Relaxed surfaces of TaV7Ti6S26 (P-3)

Miller indices refer to the conventional cell with roughly a = 12.2 Å, c = 5.9 Å. A slab's termination, or an adsorbate's site, needn't be the most stable one. Unless it was free, the lattice is the bulk crystal's, which may come from another functional.

A (0001) slab (52 S, 2 Ta, 12 Ti and 14 V atoms, net moment 2.1 μB), relaxed in RPBE with the first 40 atoms held:
80
Lattice="12.3227 0 0 6.1614 10.6718 0 0 0 25.6966" pbc="T T F"
S 3.803 1.114 10.331
S 9.457 2.737 10.331
S 5.224 6.821 10.331
S 7.027 0.253 10.356
S 2.867 4.46 10.356
S 11.836 5.246 10.417
S 8.59 5.959 10.356
S 14.184 7.627 10.417
S 10.948 8.47 10.417
S 12.794 1.879 10.492
S 6.161 3.557 10.475
S 7.553 9.324 10.492
S 16.621 10.141 10.492
Ta 0 0 12.063
S 1.863 0.531 13.634
S 10.931 1.348 13.634
S 5.69 8.792 13.634
S 7.536 2.202 13.709
S 4.3 3.044 13.709
S 6.648 5.426 13.709
S 12.323 7.115 13.651
S 13.26 3.851 13.795
S 9.894 4.713 13.769
S 15.617 6.212 13.769
S 9.028 7.935 13.795
S 14.681 9.558 13.795
S 11.457 10.419 13.769
Ti 11.273 3.465 15.112
Ti 16.008 8.03 15.112
Ti 9.687 9.849 15.112
V 0 0 15.155
Ti 8.797 0.823 15.197
V 5.688 1.806 15.158
Ti 2.476 2.642 15.197
V 7.915 4.023 15.158
V 4.881 4.842 15.158
V 13.603 5.829 15.152
V 10.569 6.648 15.152
Ti 7.211 7.207 15.197
V 12.796 8.866 15.152
S 7.531 2.214 7.498
S 4.313 3.043 7.498
S 6.64 5.415 7.498
S 12.323 7.115 7.48
S 1.858 0.55 7.594
S 10.917 1.334 7.594
S 13.26 3.865 7.597
S 9.885 4.716 7.569
S 15.619 6.203 7.569
S 9.04 7.927 7.597
S 5.709 8.788 7.594
S 14.668 9.551 7.597
S 11.464 10.425 7.569
Ti 11.197 3.346 8.839
Ti 16.149 8.024 8.839
Ti 9.622 9.973 8.839
V 0 0 9.026
Ti 8.829 0.848 8.961
V 5.71 1.798 8.976
Ti 2.481 2.602 8.961
V 7.91 4.045 8.976
V 4.864 4.828 8.976
V 13.555 5.807 9.003
V 10.574 6.702 9.003
Ti 7.174 7.222 8.961
V 12.839 8.835 9.003
S 3.785 1.113 16.53
S 9.466 2.721 16.53
S 5.233 6.838 16.53
S 7.03 0.253 16.558
S 2.865 4.457 16.558
S 11.832 5.245 16.617
S 8.589 5.962 16.558
S 14.188 7.624 16.617
S 10.949 8.475 16.617
S 6.161 3.557 16.672
S 12.82 2.04 16.769
S 7.68 9.221 16.769
S 16.469 10.082 16.769
Ta 0 0 17.643

A (0001) slab (52 S, 2 Ta, 12 Ti and 14 V atoms, net moment 1.9 μB), relaxed in RPBE with the first 41 atoms held:
80
Lattice="12.3227 0 0 6.1614 10.6718 0 0 0 25.6966" pbc="T T F"
Ta 0 0 6.803
S 12.82 2.04 7.678
S 7.68 9.221 7.678
S 16.469 10.082 7.678
S 6.161 3.557 7.775
S 11.832 5.245 7.829
S 14.188 7.624 7.829
S 10.949 8.475 7.829
S 7.03 0.253 7.888
S 3.785 1.113 7.916
S 9.466 2.721 7.916
S 2.865 4.457 7.888
S 8.589 5.962 7.888
S 5.233 6.838 7.916
Ti 8.797 0.823 9.249
Ti 2.476 2.642 9.249
Ti 7.211 7.207 9.249
V 0 0 9.292
V 5.688 1.806 9.289
Ti 11.273 3.465 9.335
V 7.915 4.023 9.289
V 4.881 4.842 9.289
V 13.603 5.829 9.295
V 10.569 6.648 9.295
Ti 16.008 8.03 9.335
V 12.796 8.866 9.295
Ti 9.687 9.849 9.335
S 7.536 2.202 10.738
S 4.3 3.044 10.738
S 13.26 3.851 10.652
S 9.894 4.713 10.677
S 6.648 5.426 10.738
S 15.617 6.212 10.677
S 9.028 7.935 10.652
S 14.681 9.558 10.652
S 11.457 10.419 10.677
S 1.863 0.531 10.813
S 10.931 1.348 10.813
S 12.323 7.115 10.796
S 5.69 8.792 10.813
Ta 0 0 12.384
S 12.796 1.903 13.89
S 7.572 9.31 13.89
S 16.6 10.131 13.89
S 6.161 3.557 14.018
S 3.879 1.13 14.097
S 9.404 2.794 14.097
S 11.812 5.254 14.101
S 5.201 6.747 14.097
S 14.189 7.602 14.101
S 10.967 8.487 14.101
S 7.049 0.251 14.155
S 2.854 4.442 14.155
S 8.581 5.979 14.155
V 0 0 15.342
Ti 8.856 0.876 15.497
V 5.733 1.802 15.517
Ti 2.492 2.564 15.497
V 7.896 4.064 15.517
V 4.855 4.806 15.517
V 13.542 5.778 15.523
V 10.556 6.727 15.523
Ti 7.136 7.232 15.497
V 12.871 8.838 15.523
Ti 11.162 3.383 15.599
Ti 16.135 7.975 15.599
Ti 9.672 9.986 15.599
S 1.841 0.53 16.804
S 10.943 1.329 16.804
S 5.7 8.812 16.804
S 13.246 3.824 16.867
S 9.874 4.715 16.927
S 15.625 6.194 16.927
S 9.011 7.96 16.867
S 14.71 9.56 16.867
S 11.469 10.435 16.927
S 7.556 2.218 16.985
S 4.304 3.019 16.985
S 6.624 5.435 16.985
S 12.323 7.115 17.039

A (0001) slab with H added as an adsorbate (1 H, 52 S, 2 Ta, 12 Ti and 14 V atoms, net moment 1.8 μB), relaxed in RPBE with the first 53 atoms held:
81
Lattice="12.3227 0 0 6.1614 10.6718 0 0 0 25.6966" pbc="T T F"
S 7.531 2.214 6.248
S 4.313 3.043 6.248
S 6.64 5.415 6.248
S 12.323 7.115 6.23
S 1.858 0.55 6.344
S 10.917 1.334 6.344
S 13.26 3.865 6.347
S 9.885 4.716 6.319
S 15.619 6.203 6.319
S 9.04 7.927 6.347
S 5.709 8.788 6.344
S 14.668 9.551 6.347
S 11.464 10.425 6.319
Ti 11.197 3.346 7.589
Ti 16.149 8.024 7.589
Ti 9.622 9.973 7.589
Ti 8.829 0.848 7.711
V 5.71 1.798 7.726
Ti 2.481 2.602 7.711
V 7.91 4.045 7.726
V 4.864 4.828 7.726
Ti 7.174 7.222 7.711
V 0 0 7.776
V 13.555 5.807 7.753
V 10.574 6.702 7.753
V 12.839 8.835 7.753
S 7.027 0.253 9.106
S 3.803 1.114 9.081
S 9.457 2.737 9.081
S 2.867 4.46 9.106
S 8.59 5.959 9.106
S 5.224 6.821 9.081
S 12.794 1.879 9.242
S 6.161 3.557 9.225
S 11.836 5.246 9.167
S 14.184 7.627 9.167
S 10.948 8.47 9.167
S 7.553 9.324 9.242
S 16.621 10.141 9.242
Ta 0 0 10.813
S 1.863 0.531 12.384
S 10.931 1.348 12.384
S 12.323 7.115 12.401
S 5.69 8.792 12.384
S 7.536 2.202 12.459
S 4.3 3.044 12.459
S 13.26 3.851 12.545
S 9.894 4.713 12.519
S 6.648 5.426 12.459
S 15.617 6.212 12.519
S 9.028 7.935 12.545
S 14.681 9.558 12.545
S 11.457 10.419 12.519
V 0 -0.001 13.767
Ti 8.727 0.867 13.913
Ti 2.548 2.681 13.913
Ti 11.261 3.534 13.852
V 13.599 5.831 13.911
V 10.572 6.652 13.911
Ti 7.208 7.125 13.912
Ti 15.955 7.986 13.852
V 12.796 8.862 13.911
Ti 9.752 9.825 13.852
V 5.697 1.801 13.951
V 7.914 4.033 13.951
V 4.872 4.837 13.951
S 7.027 0.253 15.324
S 3.78 1.11 15.267
S 9.472 2.718 15.267
S 2.867 4.46 15.325
S 8.589 5.959 15.324
S 5.233 6.845 15.266
S 11.832 5.251 15.384
S 14.182 7.622 15.384
S 10.954 8.471 15.384
S 12.81 1.953 15.532
S 6.161 3.558 15.457
S 7.608 9.276 15.534
S 16.552 10.119 15.534
Ta 0.001 0.002 16.594
H 0 0 18.403

A (0001) slab (52 S, 2 Ta, 12 Ti and 14 V atoms, net moment 2.4 μB), relaxed in RPBE with the first 53 atoms held:
80
Lattice="12.3227 0 0 6.1614 10.6718 0 0 0 25.6966" pbc="T T F"
S 7.531 2.214 6.248
S 4.313 3.043 6.248
S 6.64 5.415 6.248
S 12.323 7.115 6.23
S 1.858 0.55 6.344
S 10.917 1.334 6.344
S 13.26 3.865 6.347
S 9.885 4.716 6.319
S 15.619 6.203 6.319
S 9.04 7.927 6.347
S 5.709 8.788 6.344
S 14.668 9.551 6.347
S 11.464 10.425 6.319
Ti 11.197 3.346 7.589
Ti 16.149 8.024 7.589
Ti 9.622 9.973 7.589
Ti 8.829 0.848 7.711
V 5.71 1.798 7.726
Ti 2.481 2.602 7.711
V 7.91 4.045 7.726
V 4.864 4.828 7.726
Ti 7.174 7.222 7.711
V 0 0 7.776
V 13.555 5.807 7.753
V 10.574 6.702 7.753
V 12.839 8.835 7.753
S 7.027 0.253 9.106
S 3.803 1.114 9.081
S 9.457 2.737 9.081
S 2.867 4.46 9.106
S 8.59 5.959 9.106
S 5.224 6.821 9.081
S 12.794 1.879 9.242
S 6.161 3.557 9.225
S 11.836 5.246 9.167
S 14.184 7.627 9.167
S 10.948 8.47 9.167
S 7.553 9.324 9.242
S 16.621 10.141 9.242
Ta 0 0 10.813
S 1.863 0.531 12.384
S 10.931 1.348 12.384
S 12.323 7.115 12.401
S 5.69 8.792 12.384
S 7.536 2.202 12.459
S 4.3 3.044 12.459
S 13.26 3.851 12.545
S 9.894 4.713 12.519
S 6.648 5.426 12.459
S 15.617 6.212 12.519
S 9.028 7.935 12.545
S 14.681 9.558 12.545
S 11.457 10.419 12.519
Ti 15.955 7.99 13.85
Ti 9.748 9.823 13.85
V 0 -0.001 13.876
Ti 8.726 0.863 13.913
V 5.696 1.802 13.949
Ti 2.545 2.684 13.913
Ti 11.265 3.531 13.85
V 7.914 4.032 13.949
V 4.873 4.838 13.949
V 13.6 5.831 13.908
V 10.572 6.652 13.908
Ti 7.212 7.126 13.912
V 12.796 8.863 13.908
S 7.018 0.254 15.323
S 3.782 1.111 15.269
S 9.47 2.72 15.269
S 2.872 4.467 15.323
S 8.593 5.952 15.323
S 5.233 6.842 15.269
S 11.832 5.257 15.382
S 14.178 7.619 15.382
S 10.958 8.469 15.382
S 12.83 2.038 15.491
S 6.161 3.558 15.456
S 7.672 9.216 15.493
S 16.468 10.094 15.493
Ta 0.001 0.002 16.362
